Relaxed structures from a DFT study of a free-standing 1.1 nm thick (100) film of Mo (Im-3m); 7 atomic layers, with 10.1 F atoms/nm² adsorbed in an ordered layer on the top face

They can include metastable forms, forms that only their symmetry keeps from distorting, and reference structures, such as a clean host or a free molecule. Many lattices were held, and may come from another functional.

A film (1 F and 7 Mo atoms), relaxed in PBEsol:
8
Lattice="3.1541 0 0 0 3.1541 0 0 0 24.5" pbc="T T F"
Mo 0.095 0.102 7.677
Mo 1.674 1.68 9.032
Mo 0.098 0.105 10.634
Mo 1.675 1.682 12.171
Mo 0.101 0.106 13.721
Mo 1.68 1.685 15.287
Mo 0.12 0.116 16.793
F 0.168 0.137 18.639

A film (1 F and 7 Mo atoms), relaxed in PBEsol:
8
Lattice="3.1541 0 0 0 3.1541 0 0 0 24.5" pbc="T T F"
Mo 0.142 3.132 7.658
Mo 1.719 1.555 9.012
Mo 0.142 3.132 10.615
Mo 1.719 1.555 12.161
Mo 0.142 3.132 13.705
Mo 1.719 1.555 15.251
Mo 0.142 3.132 16.774
F 0.142 1.555 18.178

A film (1 F and 7 Mo atoms), relaxed in r2SCAN:
8
Lattice="3.1541 0 0 0 3.1541 0 0 0 24.5" pbc="T T F"
Mo 0.142 3.132 7.584
Mo 1.719 1.555 8.962
Mo 0.142 3.132 10.588
Mo 1.719 1.555 12.152
Mo 0.142 3.132 13.716
Mo 1.719 1.555 15.29
Mo 0.142 3.132 16.822
F 0.142 1.555 18.24

A film (1 F and 7 Mo atoms, net moment 0.7 μB), relaxed in r2SCAN:
8
Lattice="3.1541 0 0 0 3.1541 0 0 0 24.5" pbc="T T F"
Mo 0.142 3.132 7.584
Mo 1.719 1.555 8.963
Mo 0.142 3.132 10.585
Mo 1.719 1.555 12.153
Mo 0.142 3.132 13.715
Mo 1.719 1.555 15.29
Mo 0.142 3.132 16.823
F 0.142 1.555 18.24

A film (1 F and 7 Mo atoms), relaxed in PBEsol:
8
Lattice="3.1541 0 0 0 3.1541 0 0 0 24.5" pbc="T T F"
Mo 0.021 0.004 7.721
Mo 1.598 1.581 9.076
Mo 0.021 0.004 10.678
Mo 1.598 1.581 12.213
Mo 0.021 0.004 13.763
Mo 1.598 1.581 15.33
Mo 0.021 0.004 16.836
F 0.021 0.004 18.683

A film (1 F and 7 Mo atoms), relaxed in r2SCAN:
8
Lattice="3.1541 0 0 0 3.1541 0 0 0 24.5" pbc="T T F"
Mo 0.021 0.004 7.645
Mo 1.598 1.581 9.026
Mo 0.021 0.004 10.651
Mo 1.598 1.581 12.205
Mo 0.021 0.004 13.777
Mo 1.598 1.581 15.367
Mo 0.021 0.004 16.889
F 0.021 0.004 18.742

A film (1 F and 7 Mo atoms, net moment 1.3 μB), relaxed in r2SCAN:
8
Lattice="3.1541 0 0 0 3.1541 0 0 0 24.5" pbc="T T F"
Mo 0.021 0.004 7.646
Mo 1.598 1.581 9.026
Mo 0.021 0.004 10.648
Mo 1.598 1.581 12.207
Mo 0.021 0.004 13.766
Mo 1.598 1.581 15.377
Mo 0.021 0.004 16.888
F 0.021 0.004 18.742
